Relaxed surfaces of FeTaTi18C20 (I4/m)

Miller indices refer to the conventional cell with roughly a = 9.7 Å, c = 8.6 Å. A slab's termination, or an adsorbate's site, needn't be the most stable one. Unless it was free, the lattice is the bulk crystal's, which may come from another functional.

A (001) slab (80 C, 4 Fe, 4 Ta and 72 Ti atoms, net moment 1.1 μB), relaxed in r2SCAN with the first 80 atoms held:
160
Lattice="9.6686 0 0 0 9.6686 0 0 0 30.0649" pbc="T T F"
C 0 0 11.772
Ti 4.834 0 11.809
C 2.897 0.968 11.805
Ti 7.732 0.968 11.794
Ti 0.968 1.937 11.794
C 5.802 1.938 11.813
Ti 3.866 2.897 11.824
C 8.7 2.897 11.805
C 1.938 3.866 11.813
Ti 6.771 3.866 11.824
Ti 0 4.834 11.809
C 4.834 4.834 11.846
Ti 2.897 5.803 11.824
C 7.731 5.802 11.813
C 0.968 6.772 11.805
Ti 5.803 6.771 11.824
C 3.866 7.731 11.813
Ti 8.7 7.732 11.794
Ti 1.937 8.7 11.794
C 6.772 8.7 11.805
Ta 0 0 13.97
C 4.834 0 13.97
Ti 2.916 0.974 13.97
C 7.72 0.964 13.97
C 0.964 1.949 13.97
Ti 5.797 1.942 13.97
C 3.884 2.936 13.97
Ti 8.695 2.916 13.97
Ti 1.942 3.871 13.97
C 6.733 3.884 13.97
C 0 4.834 13.97
Fe 4.834 4.834 13.97
C 2.936 5.785 13.97
Ti 7.727 5.797 13.97
C 5.785 6.733 13.97
Ti 0.974 6.753 13.97
Ti 3.871 7.727 13.97
C 8.705 7.72 13.97
C 1.949 8.705 13.97
Ti 6.753 8.695 13.97
Ti 4.834 0 16.131
C 2.897 0.968 16.135
Ti 7.732 0.968 16.146
Ti 0.968 1.937 16.146
C 5.802 1.938 16.127
Ti 3.866 2.897 16.117
C 8.7 2.897 16.135
C 1.938 3.866 16.127
Ti 6.771 3.866 16.117
Ti 0 4.834 16.131
C 4.834 4.834 16.095
Ti 2.897 5.803 16.117
C 7.731 5.802 16.127
C 0.968 6.772 16.135
Ti 5.803 6.771 16.117
C 3.866 7.731 16.127
Ti 8.7 7.732 16.146
Ti 1.937 8.7 16.146
C 6.772 8.7 16.135
C 0 0 16.168
Fe 0 0 18.293
C 4.834 0 18.293
Ti 2.892 0.963 18.293
C 7.77 0.951 18.293
C 0.951 1.899 18.293
Ti 5.808 1.918 18.293
C 3.87 2.885 18.293
Ti 8.706 2.892 18.293
Ti 1.918 3.861 18.293
C 6.783 3.87 18.293
C 0 4.834 18.293
Ta 4.834 4.834 18.293
C 2.885 5.798 18.293
Ti 7.75 5.808 18.293
Ti 0.963 6.776 18.293
C 5.798 6.783 18.293
Ti 3.861 7.75 18.293
C 8.718 7.77 18.293
C 1.899 8.718 18.293
Ti 6.776 8.706 18.293
C 0 0 7.473
C 2.893 0.964 7.469
C 5.805 1.928 7.46
C 8.704 2.893 7.469
C 1.928 3.863 7.46
C 4.834 4.834 7.47
C 7.74 5.805 7.46
C 0.964 6.775 7.469
C 3.863 7.74 7.46
C 6.775 8.704 7.469
Ti 4.834 0 7.56
Ti 7.741 0.963 7.574
Ti 0.963 1.927 7.574
Ti 3.86 2.887 7.554
Ti 6.782 3.86 7.554
Ti 0 4.834 7.56
Ti 2.887 5.809 7.554
Ti 5.809 6.782 7.554
Ti 8.706 7.741 7.574
Ti 1.927 8.706 7.574
C 4.834 0 9.632
C 7.774 0.949 9.631
C 0.949 1.895 9.631
C 3.868 2.884 9.631
C 6.785 3.868 9.631
C 0 4.834 9.632
C 2.884 5.8 9.631
C 5.8 6.785 9.631
C 8.72 7.774 9.631
C 1.895 8.72 9.631
Fe 0 0 9.682
Ti 2.892 0.963 9.67
Ti 5.809 1.917 9.668
Ti 8.706 2.892 9.67
Ti 1.917 3.86 9.668
Ta 4.834 4.834 9.674
Ti 7.752 5.809 9.668
Ti 0.963 6.777 9.67
Ti 3.86 7.752 9.668
Ti 6.777 8.706 9.67
Ti 4.834 0 20.44
Ti 7.728 0.968 20.416
Ti 0.968 1.941 20.416
Ti 3.868 2.899 20.441
Ti 6.77 3.868 20.441
Ti 0 4.834 20.44
C 4.834 4.834 20.434
Ti 2.899 5.801 20.441
Ti 5.801 6.77 20.441
Ti 8.701 7.728 20.416
Ti 1.941 8.701 20.416
C 0 0 20.459
C 2.897 0.966 20.471
C 5.806 1.937 20.478
C 8.703 2.897 20.471
C 1.937 3.863 20.478
C 7.731 5.806 20.478
C 0.966 6.772 20.471
C 3.863 7.731 20.478
C 6.772 8.703 20.471
Ta 0 0 22.513
Ti 2.918 0.976 22.545
Ti 5.792 1.958 22.549
Ti 8.693 2.918 22.545
Ti 1.958 3.877 22.549
Fe 4.834 4.834 22.453
Ti 7.711 5.792 22.549
Ti 0.976 6.751 22.545
Ti 3.877 7.711 22.549
Ti 6.751 8.693 22.545
C 4.834 0 22.647
C 3.884 2.931 22.637
C 6.738 3.884 22.637
C 0 4.834 22.647
C 2.931 5.785 22.637
C 5.785 6.738 22.637
C 7.72 0.965 22.665
C 0.965 1.949 22.665
C 8.704 7.72 22.665
C 1.949 8.704 22.665
